Relaxed structures: Zn(0001) on W2C(101) (ζ-Fe2N structure)

The metal film is strained to fit the substrate, and the learned potential PET-MAD placed it. DFT then relaxed the substrate's upper half and the film's two nearest planes, with the rest of the film rigid.

The substrate's slab alone (24 C and 48 W atoms), relaxed in r2SCAN+rVV10:
72
Lattice="-7.0126 0 0 0 -12.1288 0 0 0 29.4987" pbc="T T F"
C -4.879 -8.351 5.5
C -4.879 -2.286 5.5
W -6.372 -9.861 5.741
C -1.377 -9.886 5.686
C -1.356 -6.831 5.712
W -6.372 -3.797 5.741
C -1.377 -3.821 5.686
C -1.356 -0.767 5.712
W -6.339 -6.83 5.763
W -6.339 -0.765 5.763
W -3.362 -9.738 6.168
W -3.344 -6.97 6.175
W -3.362 -3.673 6.168
W -3.344 -0.906 6.175
W -1.197 -11.386 7.227
W -1.201 -8.363 7.194
W -1.197 -5.322 7.227
W -1.201 -2.298 7.194
C -3.292 -11.38 7.456
C -3.292 -5.315 7.456
W -5.376 -11.367 7.699
W -5.376 -5.303 7.699
W -5.358 -8.379 7.8
W -5.358 -2.315 7.8
W -3.115 -9.867 8.934
W -3.112 -6.82 8.939
W -3.115 -3.803 8.934
W -3.112 -0.756 8.939
C -1.658 -8.361 9.224
C -5.175 -6.798 9.216
C -1.658 -2.296 9.224
C -5.175 -0.734 9.216
W -0.185 -9.842 9.523
W -0.227 -6.809 9.477
W -0.185 -3.777 9.523
W -0.227 -0.745 9.477
W -4.985 -11.404 10.721
W -5.045 -8.367 10.669
W -4.985 -5.34 10.721
W -5.045 -2.302 10.669
C -0.072 -11.377 10.94
C -0.072 -5.313 10.94
C -3.594 -9.851 11.042
C -3.594 -3.787 11.042
W -2.155 -11.378 11.243
W -2.155 -5.314 11.243
W -2.165 -8.327 11.262
W -2.165 -2.263 11.262
W -7.007 -9.857 12.439
W -7.007 -3.792 12.439
W -6.937 -6.757 12.475
W -6.937 -0.693 12.475
C -5.534 -8.333 12.693
C -1.998 -6.79 12.739
C -5.534 -2.268 12.693
C -1.998 -0.726 12.739
W -4.069 -6.784 12.958
W -4.069 -0.72 12.958
W -4.036 -9.777 13.104
W -4.036 -3.712 13.104
W -1.766 -8.517 13.938
W -1.766 -2.453 13.938
W -1.939 -11.264 14.107
W -1.939 -5.2 14.107
W -5.953 -11.422 14.482
C -3.921 -11.423 14.535
W -5.953 -5.357 14.482
C -3.921 -5.359 14.535
W -6.182 -8.341 14.582
W -6.182 -2.277 14.582
C -0.436 -9.96 14.834
C -0.436 -3.896 14.834

The strained film alone (56 Zn atoms), relaxed in r2SCAN+rVV10:
56
Lattice="-7.0126 0 0 0 -12.1288 0 0 0 29.4987" pbc="T T F"
Zn -1.809 -11.874 17.259
Zn -6.317 -11.007 17.259
Zn -3.813 -10.141 17.259
Zn -1.308 -9.275 17.259
Zn -5.816 -8.408 17.259
Zn -3.312 -7.542 17.259
Zn -0.807 -6.676 17.259
Zn -5.316 -5.809 17.259
Zn -2.811 -4.943 17.259
Zn -0.307 -4.077 17.259
Zn -4.815 -3.21 17.259
Zn -2.31 -2.344 17.259
Zn -6.818 -1.477 17.259
Zn -4.314 -0.611 17.259
Zn -4.815 -11.293 19.598
Zn -2.311 -10.427 19.598
Zn -6.819 -9.56 19.598
Zn -4.315 -8.694 19.598
Zn -1.81 -7.828 19.598
Zn -6.318 -6.961 19.598
Zn -3.814 -6.095 19.598
Zn -1.309 -5.229 19.598
Zn -5.817 -4.362 19.598
Zn -3.313 -3.496 19.598
Zn -0.808 -2.63 19.598
Zn -5.316 -1.763 19.598
Zn -2.812 -0.897 19.598
Zn -0.307 -0.031 19.598
Zn -1.811 -11.873 21.861
Zn -6.319 -11.007 21.861
Zn -3.815 -10.14 21.861
Zn -1.31 -9.274 21.861
Zn -5.818 -8.408 21.861
Zn -3.314 -7.541 21.861
Zn -0.809 -6.675 21.861
Zn -5.317 -5.809 21.861
Zn -2.813 -4.942 21.861
Zn -0.308 -4.076 21.861
Zn -4.816 -3.21 21.861
Zn -2.312 -2.343 21.861
Zn -6.82 -1.477 21.861
Zn -4.316 -0.611 21.861
Zn -4.816 -11.295 24.231
Zn -2.312 -10.429 24.231
Zn -6.82 -9.563 24.231
Zn -4.316 -8.696 24.231
Zn -1.811 -7.83 24.231
Zn -6.319 -6.964 24.231
Zn -3.815 -6.097 24.231
Zn -1.31 -5.231 24.231
Zn -5.818 -4.365 24.231
Zn -3.314 -3.498 24.231
Zn -0.809 -2.632 24.231
Zn -5.317 -1.766 24.231
Zn -2.813 -0.899 24.231
Zn -0.308 -0.033 24.231
